Relaxed structures: Fm-3m RbCl(100) on P4/nmm AcOBr(001)

4 cells of RbCl(100) on 5 of AcOBr(001), with [01-1] along [120]; the film is strained by +3.6% and +3.6% in the plane and −0.8% along its normal. The learned potential PET-MAD placed the film on the substrate, for up to three pairs of terminations. DFT then relaxed up to 6 Å on each side of the interface, with the rest of the substrate held and the rest of the film rigid, and the same atoms of each slab alone.

The interface (30 Ac, 30 Br, 24 Cl, 30 O and 24 Rb atoms), relaxed in r2SCAN+rVV10:
138
Lattice="4.2947 8.5895 0 -8.5895 4.2947 0 0 0 53.76" pbc="T T F"
Br -6.449 4.301 6.914
Br -2.155 4.301 6.914
Br 2.14 4.301 6.914
Br -2.155 8.596 6.914
Br 2.14 8.596 6.914
Ac -4.292 2.153 8.471
Ac 0.003 2.153 8.471
Ac -4.292 6.448 8.471
Ac 0.003 6.448 8.471
Ac -4.292 10.743 8.471
O -2.142 2.153 9.698
O -8.581 4.298 9.699
O -4.287 4.298 9.699
O 0.008 4.298 9.699
O -6.436 6.447 9.698
O -2.142 6.447 9.698
O 2.153 6.447 9.698
O -4.287 8.593 9.699
O 0.008 8.593 9.699
O -2.142 10.742 9.698
Ac -6.438 4.298 10.942
Ac -2.143 4.298 10.942
Ac -6.438 8.593 10.942
Ac -2.143 8.593 10.942
Ac 2.152 8.593 10.942
Br -4.295 2.147 12.402
Br 0 2.147 12.402
Br -4.295 6.442 12.402
Br 0 6.442 12.402
Br -4.295 10.737 12.402
Br -6.442 4.295 14.423
Br -2.147 4.295 14.423
Br 2.147 4.295 14.423
Br -2.147 8.589 14.423
Br 2.147 8.589 14.423
Ac -4.295 2.147 15.914
Ac 0 2.147 15.914
Ac -4.295 6.442 15.914
Ac 0 6.442 15.914
Ac -4.295 10.737 15.914
O 0 0 17.161
O -2.147 2.147 17.161
O -4.295 4.295 17.161
O 0 4.295 17.161
O -6.442 6.442 17.161
O -2.147 6.442 17.161
O 2.147 6.442 17.161
O -4.295 8.589 17.161
O 0 8.589 17.161
O -2.147 10.737 17.161
Ac -6.442 4.295 18.408
Ac -2.147 4.295 18.408
Ac 2.147 4.295 18.408
Ac -2.147 8.589 18.408
Ac 2.147 8.589 18.408
Br -4.295 2.147 19.899
Br 0 2.147 19.899
Br -4.295 6.442 19.899
Br 0 6.442 19.899
Br -4.295 10.737 19.899
Br -6.442 4.295 21.92
Br -2.147 4.295 21.92
Br 2.147 4.295 21.92
Br -2.147 8.589 21.92
Br 2.147 8.589 21.92
Ac 0.006 2.142 23.409
Ac -4.303 2.151 23.412
Ac -4.299 6.435 23.41
Ac -0.001 6.442 23.405
Ac -4.29 10.744 23.411
O 0.003 4.288 24.638
O -2.155 6.438 24.64
O 2.151 6.447 24.64
O -0.006 8.594 24.642
O -2.148 2.146 24.654
O -8.585 4.3 24.662
O -4.299 4.29 24.663
O -6.437 6.438 24.66
O -4.295 8.59 24.654
O -2.153 10.741 24.665
Ac -6.442 4.297 25.93
Ac -2.142 4.292 25.887
Ac 2.149 4.3 25.885
Ac -2.151 8.583 25.89
Ac 2.142 8.592 25.887
Br -0.011 6.431 27.381
Br 0.037 2.173 27.466
Br -4.269 6.421 27.466
Br -0.021 10.708 27.462
Br -4.326 10.774 27.462
Cl -6.323 4.389 30.587
Cl -2.041 2.258 30.716
Rb 1.182 3.303 30.737
Rb -3.1 5.48 30.746
Cl -4.159 8.671 30.71
Rb 3.355 7.604 30.751
Rb -0.939 9.761 30.766
Cl 0.149 6.546 30.892
Cl 1.203 3.289 33.949
Rb -6.318 4.385 33.858
Rb -2.024 2.239 33.953
Cl -3.117 5.455 33.955
Rb 0.125 6.532 34.021
Cl 3.368 7.612 33.958
Rb -4.173 8.68 33.951
Cl -0.956 9.774 33.966
Cl -2.019 2.233 37.205
Rb 1.202 3.306 37.205
Cl -6.314 4.38 37.205
Rb -3.093 5.454 37.205
Cl 0.128 6.527 37.205
Rb 3.349 7.601 37.205
Cl -4.167 8.675 37.205
Rb -0.946 9.748 37.205
Rb -2.019 2.233 40.456
Cl 1.202 3.306 40.456
Rb -6.314 4.38 40.456
Cl -3.093 5.454 40.456
Rb 0.128 6.527 40.456
Cl 3.349 7.601 40.456
Rb -4.167 8.675 40.456
Cl -0.946 9.748 40.456
Cl -2.027 2.232 43.722
Rb 1.213 3.316 43.717
Cl -6.321 4.379 43.722
Rb -3.081 5.463 43.717
Cl 0.121 6.527 43.722
Rb 3.361 7.61 43.717
Cl -4.174 8.674 43.722
Rb -0.934 9.758 43.717
Rb -2.02 2.234 46.952
Cl 1.2 3.305 46.958
Rb -6.315 4.381 46.952
Cl -3.095 5.452 46.958
Rb 0.127 6.528 46.952
Cl 3.347 7.6 46.958
Rb -4.167 8.676 46.952
Cl -0.948 9.747 46.958

The strained slab of Fm-3m RbCl(100) alone (24 Cl and 24 Rb atoms), relaxed in r2SCAN+rVV10:
48
Lattice="4.2947 8.5895 0 -8.5895 4.2947 0 0 0 30.24" pbc="T T F"
Cl -2.037 2.256 6.99
Rb 1.189 3.329 7.006
Cl -6.328 4.402 6.996
Rb -3.103 5.473 7.006
Cl 0.108 6.552 6.994
Rb 3.328 7.622 7
Cl -4.185 8.701 6.992
Rb -0.962 9.774 7.005
Rb -2.027 2.246 10.226
Cl 1.197 3.329 10.224
Rb -6.311 4.399 10.227
Cl -3.094 5.478 10.225
Rb 0.128 6.544 10.228
Cl 3.344 7.621 10.222
Rb -4.161 8.698 10.229
Cl -0.937 9.777 10.223
Cl -2.023 2.243 13.496
Rb 1.198 3.317 13.496
Cl -6.317 4.391 13.496
Rb -3.096 5.465 13.496
Cl 0.125 6.538 13.496
Rb 3.346 7.612 13.496
Cl -4.17 8.685 13.496
Rb -0.949 9.759 13.496
Rb -2.023 2.243 16.748
Cl 1.198 3.317 16.748
Rb -6.317 4.391 16.748
Cl -3.096 5.465 16.748
Rb 0.125 6.538 16.748
Cl 3.346 7.612 16.748
Rb -4.17 8.685 16.748
Cl -0.949 9.759 16.748
Cl -2.03 2.243 20.014
Rb 1.21 3.326 20.008
Cl -6.325 4.39 20.014
Rb -3.085 5.474 20.008
Cl 0.117 6.537 20.014
Rb 3.357 7.621 20.008
Cl -4.177 8.685 20.014
Rb -0.938 9.768 20.008
Rb -2.023 2.244 23.243
Cl 1.196 3.316 23.25
Rb -6.318 4.392 23.243
Cl -3.098 5.463 23.25
Rb 0.124 6.539 23.243
Cl 3.344 7.611 23.25
Rb -4.171 8.687 23.243
Cl -0.951 9.758 23.25
